Relaxed structures: P41212 SiO2(100) on Pm-3m SrZrO3(110)

2 cells of SiO2(100) on 3 of SrZrO3(110), with [001] along [1-11]; the film is strained by +4.6% and +2.4% in the plane and −0.5% along its normal. The learned potential PET-MAD placed the film on the substrate, for up to three pairs of terminations. DFT then relaxed up to 6 Å on each side of the interface, with the rest of the substrate held and the rest of the film rigid, and the same atoms of each slab alone.

The interface (127 O, 32 Si, 21 Sr and 21 Zr atoms), relaxed in r2SCAN+rVV10:
201
Lattice="4.1398 5.8546 0 -8.2797 5.8546 0 0 0 53.76" pbc="T T F"
O -6.205 4.827 7.301
O -2.065 4.827 7.301
O 2.075 4.827 7.301
O 0.002 2.68 8.01
O -4.138 8.534 8.01
O 0.002 8.535 8.01
Sr 0.002 0.119 8.158
Zr -2.068 3.133 8.213
Zr 2.072 3.133 8.213
Sr -4.138 5.974 8.158
Sr 0.002 5.974 8.158
Zr -2.068 8.988 8.213
O -6.208 7.019 9.372
O -2.068 7.019 9.372
O 2.071 7.019 9.372
O -2.071 4.005 9.973
O 2.069 4.005 9.973
O -2.071 9.86 9.973
O -4.139 5.761 11.091
O 0 5.761 11.091
Zr -6.21 5.888 11.05
Zr -2.07 5.888 11.05
Zr 2.07 5.888 11.05
O -4.139 11.615 11.091
Sr -4.14 3.079 11.256
Sr 0 3.079 11.256
Sr -4.14 8.934 11.256
O -2.07 1.464 12.566
O -6.21 4.391 12.566
O -2.07 4.391 12.566
O 2.07 4.391 12.566
O -6.21 7.318 12.566
O -2.07 7.318 12.566
Sr 0 0 14.03
O -4.14 2.927 14.03
Zr -2.07 2.927 14.03
O 0 2.927 14.03
Zr 2.07 2.927 14.03
Sr -4.14 5.855 14.03
Sr 0 5.855 14.03
O -4.14 8.782 14.03
Zr -2.07 8.782 14.03
O -2.07 1.464 15.494
O -6.21 4.391 15.494
O -2.07 4.391 15.494
O 2.07 4.391 15.494
O -6.21 7.318 15.494
O -2.07 7.318 15.494
O 0 0 16.957
Sr -4.14 2.927 16.957
Sr 0 2.927 16.957
Zr -6.21 5.855 16.957
O -4.14 5.855 16.957
Zr -2.07 5.855 16.957
O 0 5.855 16.957
Zr 2.07 5.855 16.957
Sr -4.14 8.782 16.957
O -2.07 1.464 18.421
O -6.21 4.391 18.421
O -2.07 4.391 18.421
O 2.07 4.391 18.421
O -6.21 7.318 18.421
O -2.07 7.318 18.421
Sr 0 0 19.885
O -4.14 2.927 19.885
Zr -2.07 2.927 19.885
O 0 2.927 19.885
Zr 2.07 2.927 19.885
Sr -4.14 5.855 19.885
Sr 0 5.855 19.885
O -4.14 8.782 19.885
Zr -2.07 8.782 19.885
O -2.07 1.464 21.348
O -6.21 4.391 21.348
O -2.07 4.391 21.348
O 2.07 4.391 21.348
O -6.21 7.318 21.348
O -2.07 7.318 21.348
Sr -0.022 2.977 22.641
Sr -4.084 8.674 22.624
O -4.144 5.8 22.737
O 0.013 5.883 22.693
O -0.005 0.334 22.819
Sr -4.002 2.952 22.759
Zr -6.213 5.83 22.846
Zr -2.046 5.817 22.849
Zr 2.074 5.874 22.817
O -1.875 4.049 23.924
O 2.264 4.044 24.006
O -2.646 10.099 24.09
O -2.101 7.216 24.401
O 1.916 6.984 24.518
O -6.031 6.912 24.65
O -4.21 3.331 25.314
O 0.064 2.561 25.647
Sr 4.074 5.887 25.554
Zr -6.164 8.74 25.557
Zr -2.069 8.908 25.608
Zr -2.036 3.039 25.732
Sr -0.028 6.025 25.892
O -4.184 8.564 26.03
Sr -3.897 5.947 26.149
O -1.909 4.693 26.657
O 1.987 4.6 26.844
O -6.27 4.75 27.102
O -1.711 7.481 27.099
O 1.512 7.587 27.308
Si 2.363 4.68 28.411
O -4.332 10.939 28.501
Si -2.776 10.433 28.586
Si -1.775 7.626 28.686
Si 1.233 7.377 28.871
O 2.066 3.25 29.13
O -2.701 8.896 29.099
O 1.446 5.783 29.16
O -2.487 6.27 29.23
O -0.281 7.786 29.293
O -6.171 5.471 29.719
O -1.924 2.342 29.837
Si 1.872 2.9 30.707
Si -2.433 5.772 30.767
O -1.366 4.593 31.016
O 0.34 2.539 31.072
Si -1.214 2.987 31.115
Si -5.427 5.921 31.082
O -5.416 7.536 31.072
O -3.93 5.308 31.155
O 2.309 4.198 31.551
O -1.947 7.073 31.586
O -1.871 2.532 32.519
O -6.123 5.475 32.459
Si 2.378 4.677 33.084
Si -1.762 7.604 33.084
O 1.466 6.001 33.267
O -2.674 8.928 33.267
O -0.222 8.002 33.381
O -4.362 10.93 33.381
Si 1.332 7.586 33.562
Si -2.808 10.514 33.562
O 1.853 3.481 34.037
O -2.287 6.408 34.037
O -2.343 2.059 35.073
O -6.483 4.987 35.073
Si 1.703 2.937 35.549
Si -2.437 5.864 35.549
O -1.525 4.538 35.732
O -5.665 7.466 35.732
O 0.164 2.537 35.845
O -3.976 5.464 35.845
Si -1.39 2.952 36.026
Si -5.529 5.88 36.026
O 2.227 4.133 36.501
O -1.913 7.06 36.501
O -1.855 2.626 37.538
O -5.995 5.553 37.538
Si 2.378 4.677 38.013
Si -1.762 7.604 38.013
O 1.466 6.001 38.195
O -2.674 8.928 38.195
O -0.222 8.002 38.309
O -4.362 10.93 38.309
Si 1.332 7.586 38.49
Si -2.808 10.514 38.49
O 1.853 3.481 38.965
O -2.287 6.408 38.965
O -2.343 2.059 40.002
O -6.483 4.987 40.002
Si 1.703 2.937 40.478
Si -2.437 5.864 40.478
O -1.525 4.538 40.661
O -5.665 7.466 40.661
O 0.164 2.537 40.774
O -3.976 5.464 40.774
Si -1.39 2.952 40.955
Si -5.529 5.88 40.955
O 2.227 4.133 41.429
O -1.913 7.06 41.429
O -1.807 2.616 42.495
O -5.947 5.543 42.495
Si 2.409 4.64 42.948
Si -1.731 7.567 42.948
O 1.514 5.978 43.161
O -0.185 7.994 43.169
O -2.625 8.905 43.161
O -4.325 10.922 43.169
Si 1.334 7.552 43.392
Si -2.806 10.479 43.392
O 1.946 3.423 43.881
O -2.193 6.35 43.881
O -2.363 2.122 44.925
O -6.503 5.049 44.925
Si -1.218 3.117 45.355
Si -5.358 6.045 45.355
O 0.208 2.519 45.54
Si 1.802 3.149 45.507
O -3.932 5.447 45.54
Si -2.338 6.077 45.507
O -1.511 4.606 45.677
O -5.651 7.533 45.677
O 2.149 4.28 46.46
O -1.991 7.208 46.46

The strained slab of P41212 SiO2(100) alone (64 O and 32 Si atoms), relaxed in r2SCAN+rVV10:
96
Lattice="4.1398 5.8546 0 -8.2797 5.8546 0 0 0 33.6" pbc="T T F"
O 1.564 7.664 7.246
O -2.372 9.304 8.015
Si 1.191 7.485 8.703
O -2.404 6.641 9.134
Si -1.827 8.172 9.136
O -4.457 10.832 9.12
O 1.826 3.23 9.235
O 1.164 5.829 9.21
Si -2.935 10.255 9.232
O -0.243 8.105 9.28
Si 2.277 4.77 9.408
O -6.215 5.691 9.706
O -1.889 2.083 9.898
O -2.626 9.075 10.333
Si -2.363 5.832 10.548
O -1.404 4.54 10.678
Si 1.737 2.75 10.783
Si -1.297 2.967 11.046
O -3.871 5.395 10.962
Si -5.364 5.965 11.057
O -5.402 7.585 11.217
O 0.261 2.49 11.288
O 2.246 4.256 11.387
O -1.795 6.945 11.559
O -6.052 5.462 12.418
O -1.948 2.677 12.497
Si 2.376 4.692 13.001
Si -1.764 7.619 13.001
O 1.464 6.016 13.183
O -2.675 8.944 13.183
O -0.224 8.018 13.297
O -4.364 10.945 13.297
Si 1.33 7.602 13.479
Si -2.81 10.529 13.479
O 1.851 3.496 13.954
O -2.289 6.424 13.954
O -2.345 2.075 14.99
O -6.484 5.002 14.99
Si 1.701 2.952 15.466
Si -2.439 5.879 15.466
O -1.527 4.554 15.649
O -5.667 7.481 15.649
O 0.162 2.552 15.762
O -3.978 5.479 15.762
Si -1.391 2.968 15.943
Si -5.531 5.895 15.943
O 2.225 4.148 16.417
O -1.915 7.076 16.417
O -1.857 2.642 17.455
O -5.997 5.569 17.455
Si 2.376 4.692 17.93
Si -1.764 7.619 17.93
O 1.464 6.016 18.112
O -2.675 8.944 18.112
O -0.224 8.018 18.226
O -4.364 10.945 18.226
Si 1.33 7.602 18.407
Si -2.81 10.529 18.407
O 1.851 3.496 18.882
O -2.289 6.424 18.882
O -2.345 2.075 19.918
O -6.484 5.002 19.918
Si 1.701 2.952 20.394
Si -2.439 5.879 20.394
O -1.527 4.554 20.578
O -5.667 7.481 20.578
O 0.162 2.552 20.691
O -3.978 5.479 20.691
Si -1.391 2.968 20.872
Si -5.531 5.895 20.872
O 2.225 4.148 21.346
O -1.915 7.076 21.346
O -1.809 2.631 22.412
O -5.949 5.559 22.412
Si 2.407 4.655 22.865
Si -1.733 7.583 22.865
O 1.512 5.993 23.078
O -0.187 8.01 23.085
O -2.627 8.92 23.078
O -4.327 10.937 23.085
Si 1.332 7.567 23.309
Si -2.808 10.494 23.309
O 1.944 3.438 23.798
O -2.195 6.365 23.798
O -2.365 2.137 24.841
O -6.505 5.065 24.841
Si -1.22 3.133 25.271
Si -5.36 6.06 25.271
Si 1.8 3.165 25.424
Si -2.34 6.092 25.424
O 0.206 2.534 25.456
O -3.934 5.462 25.456
O -1.513 4.621 25.594
O -5.653 7.548 25.594
O 2.147 4.296 26.377
O -1.993 7.223 26.377

The interface (127 O, 32 Si, 21 Sr and 21 Zr atoms), relaxed in r2SCAN+rVV10:
201
Lattice="4.1398 5.8546 0 -8.2797 5.8546 0 0 0 53.76" pbc="T T F"
O -6.205 4.827 6.942
O -2.065 4.827 6.942
O 2.075 4.827 6.942
O 0.002 2.68 7.651
O -4.138 8.534 7.651
O 0.002 8.535 7.651
Sr 0.002 0.119 7.799
Sr -4.138 5.974 7.799
Sr 0.002 5.974 7.799
Zr -2.068 3.133 7.854
Zr 2.072 3.133 7.854
Zr -2.068 8.988 7.854
O -6.208 7.019 9.013
O -2.068 7.019 9.013
O 2.071 7.019 9.013
O -2.071 4.005 9.614
O 2.069 4.005 9.614
O -2.071 9.86 9.614
O -4.139 5.761 10.732
O 0 5.761 10.732
Zr -6.21 5.888 10.691
Zr -2.07 5.888 10.691
Zr 2.07 5.888 10.691
O -4.139 11.615 10.732
Sr -4.14 3.079 10.897
Sr 0 3.079 10.897
Sr -4.14 8.934 10.897
O -2.07 1.464 12.207
O -6.21 4.391 12.207
O -2.07 4.391 12.207
O 2.07 4.391 12.207
O -6.21 7.318 12.207
O -2.07 7.318 12.207
Sr 0 0 13.671
O -4.14 2.927 13.671
Zr -2.07 2.927 13.671
O 0 2.927 13.671
Zr 2.07 2.927 13.671
Sr -4.14 5.855 13.671
Sr 0 5.855 13.671
O -4.14 8.782 13.671
Zr -2.07 8.782 13.671
O -2.07 1.464 15.134
O -6.21 4.391 15.134
O -2.07 4.391 15.134
O 2.07 4.391 15.134
O -6.21 7.318 15.134
O -2.07 7.318 15.134
O 0 0 16.598
Sr -4.14 2.927 16.598
Sr 0 2.927 16.598
Zr -6.21 5.855 16.598
O -4.14 5.855 16.598
Zr -2.07 5.855 16.598
O 0 5.855 16.598
Zr 2.07 5.855 16.598
Sr -4.14 8.782 16.598
O -2.07 1.464 18.062
O -6.21 4.391 18.062
O -2.07 4.391 18.062
O 2.07 4.391 18.062
O -6.21 7.318 18.062
O -2.07 7.318 18.062
Sr 0 0 19.525
O -4.14 2.927 19.525
Zr -2.07 2.927 19.525
O 0 2.927 19.525
Zr 2.07 2.927 19.525
Sr -4.14 5.855 19.525
Sr 0 5.855 19.525
O -4.14 8.782 19.525
Zr -2.07 8.782 19.525
O -2.07 1.464 20.989
O -6.21 4.391 20.989
O -2.07 4.391 20.989
O 2.07 4.391 20.989
O -6.21 7.318 20.989
O -2.07 7.318 20.989
O 0.012 5.661 22.424
Zr 2.062 5.863 22.426
Sr -4.128 8.873 22.392
O -4.16 11.644 22.413
Sr -0.08 2.958 22.478
Zr -6.214 5.846 22.454
Zr -2.063 5.879 22.452
Sr -4.119 2.965 22.561
O -4.137 6.003 22.595
O -2.063 10.009 23.682
O -2.113 1.584 23.856
O -2.186 4.36 23.875
O 2.117 4.43 24.014
O -6.466 7.144 24.038
O -1.666 7.206 24.004
O -4.172 8.455 24.89
Sr 0.146 5.788 25.119
O 0 3.121 25.196
Sr 3.955 5.896 25.154
Sr -4.146 5.843 25.306
Zr -2.119 8.747 25.323
Zr -2.064 3.079 25.439
O -4.133 3.162 25.445
Zr -6.208 8.665 25.401
O -6.479 4.673 26.373
O 2.062 7.02 26.466
O -1.789 4.902 26.741
O 2.642 4.179 26.845
O -2.571 7.345 26.824
O -6.555 7.146 26.896
Si -6.635 5.698 27.61
Si -1.715 6.263 27.65
O -0.163 6.835 27.698
Si 1.438 6.978 27.959
Si 2.947 4.592 28.366
O -3.897 11.226 28.381
O -5.419 5.428 28.643
O -2.057 2.447 28.67
O 1.845 5.689 28.834
O -2.203 6.194 29.191
O -5.481 9.238 29.425
O 0.372 2.299 30.014
Si -1.228 2.619 30.075
Si -5.334 5.493 30.254
Si -6.362 8.411 30.504
O -1.337 4.148 30.555
Si -2.368 5.38 30.57
O -3.902 4.899 30.688
O -5.583 7.015 30.718
O -6.441 4.571 30.969
O -2.071 1.661 31.054
O -2.072 6.214 31.904
O 1.937 3.275 31.95
Si 1.471 7.268 32.522
Si -2.669 10.195 32.522
O -0.081 7.686 32.705
O -4.221 10.613 32.705
O 1.609 5.683 32.819
O -2.531 8.611 32.819
Si 2.519 4.357 33
Si -1.621 7.284 33
O -1.716 2.307 33.475
O -5.856 5.234 33.475
O 2.365 3.809 34.511
O -1.775 6.736 34.511
Si -1.253 2.63 34.987
Si -5.393 5.557 34.987
O 0.3 2.212 35.17
O -3.839 5.139 35.17
O -1.389 4.214 35.283
O -5.529 7.142 35.283
Si 1.841 2.613 35.464
Si -2.299 5.54 35.464
O -2.206 1.737 35.939
O -6.346 4.664 35.939
O 1.993 3.16 36.976
O -2.146 6.088 36.976
Si 1.471 7.268 37.451
Si -2.669 10.195 37.451
O -0.081 7.686 37.633
O -4.221 10.613 37.633
O 1.609 5.683 37.747
O -2.531 8.611 37.747
Si 2.519 4.357 37.928
Si -1.621 7.284 37.928
O -1.716 2.307 38.404
O -5.856 5.234 38.404
O 2.365 3.809 39.44
O -1.775 6.736 39.44
Si -1.253 2.63 39.916
Si -5.393 5.557 39.916
O 0.3 2.212 40.099
O -3.839 5.139 40.099
O -1.389 4.214 40.212
O -5.529 7.142 40.212
Si 1.841 2.613 40.393
Si -2.299 5.54 40.393
O -2.206 1.737 40.867
O -6.346 4.664 40.867
O 1.939 3.122 41.925
O -2.201 6.049 41.925
Si 1.33 7.208 42.302
Si -2.81 10.136 42.302
O -0.189 7.707 42.365
O -4.329 10.634 42.365
O 1.475 5.637 42.592
O -2.665 8.564 42.592
Si 2.458 4.364 42.831
Si -1.682 7.291 42.831
O -1.985 2.191 43.449
O -6.124 5.118 43.449
Si -0.924 2.96 44.308
Si -5.064 5.888 44.308
O 2.456 3.939 44.367
O -1.684 6.866 44.367
O 0.458 2.267 44.474
O -3.682 5.194 44.474
O -1.248 4.37 44.844
O -5.388 7.297 44.844
Si 1.892 2.735 45.337
Si -2.248 5.662 45.337
O 1.677 2.915 46.822
O -2.462 5.842 46.822

The strained slab of P41212 SiO2(100) alone (64 O and 32 Si atoms), relaxed in r2SCAN+rVV10:
96
Lattice="4.1398 5.8546 0 -8.2797 5.8546 0 0 0 34.56" pbc="T T F"
O -2.271 10.321 6.927
O 2.43 5.313 8.24
Si -2.258 10.14 8.428
O -1.249 8.786 8.932
O -3.676 9.77 9.24
Si 2.03 6.458 9.335
O -1.551 2.124 9.422
O -5.729 5.428 9.428
O 0.385 6.615 9.35
Si -0.968 7.391 9.492
Si -5.174 10.226 9.456
O 2.215 3.136 9.994
O -2.073 6.614 10.288
O 2.738 5.591 10.552
Si -1.199 2.614 10.944
Si -5.386 5.494 10.976
O -1.332 4.224 11.097
O -3.867 4.962 11.26
O 0.258 2.108 11.367
Si -2.352 5.436 11.404
Si -6.443 8.297 11.4
O -5.519 6.991 11.564
O -6.376 4.544 11.828
O -2.336 1.904 11.855
O 2.05 3.295 12.749
O -2.079 6.106 12.838
Si 1.46 7.286 13.358
Si -2.68 10.213 13.358
O -0.092 7.704 13.541
O -4.232 10.632 13.541
O 1.598 5.702 13.655
O -2.542 8.629 13.655
Si 2.508 4.375 13.836
Si -1.632 7.303 13.836
O -1.727 2.325 14.311
O -5.867 5.252 14.311
O 2.354 3.827 15.347
O -1.786 6.755 15.347
Si -1.264 2.648 15.823
Si -5.404 5.575 15.823
O 0.289 2.23 16.007
O -3.85 5.158 16.007
O -1.4 4.233 16.119
O -5.54 7.16 16.119
Si 1.83 2.631 16.301
Si -2.31 5.558 16.301
O -2.217 1.755 16.775
O -6.357 4.682 16.775
O 1.982 3.179 17.812
O -2.157 6.106 17.812
Si 1.46 7.286 18.287
Si -2.68 10.213 18.287
O -0.092 7.704 18.47
O -4.232 10.632 18.47
O 1.598 5.702 18.584
O -2.542 8.629 18.584
Si 2.508 4.375 18.765
Si -1.632 7.303 18.765
O -1.727 2.325 19.24
O -5.867 5.252 19.24
O 2.354 3.827 20.276
O -1.786 6.755 20.276
Si -1.264 2.648 20.752
Si -5.404 5.575 20.752
O 0.289 2.23 20.935
O -3.85 5.158 20.935
O -1.4 4.233 21.048
O -5.54 7.16 21.048
Si 1.83 2.631 21.229
Si -2.31 5.558 21.229
O -2.217 1.755 21.703
O -6.357 4.682 21.703
O 1.928 3.14 22.762
O -2.212 6.068 22.762
Si 1.319 7.227 23.138
Si -2.821 10.154 23.138
O -0.2 7.725 23.202
O -4.34 10.652 23.202
O 1.464 5.655 23.428
O -2.676 8.583 23.428
Si 2.447 4.382 23.667
Si -1.693 7.309 23.667
O -1.996 2.209 24.285
O -6.136 5.136 24.285
Si -0.935 2.979 25.144
Si -5.075 5.906 25.144
O 2.445 3.957 25.203
O -1.695 6.885 25.203
O 0.447 2.285 25.31
O -3.693 5.213 25.31
O -1.259 4.388 25.68
O -5.399 7.315 25.68
Si 1.881 2.753 26.173
Si -2.259 5.681 26.173
O 1.666 2.933 27.659
O -2.473 5.861 27.659
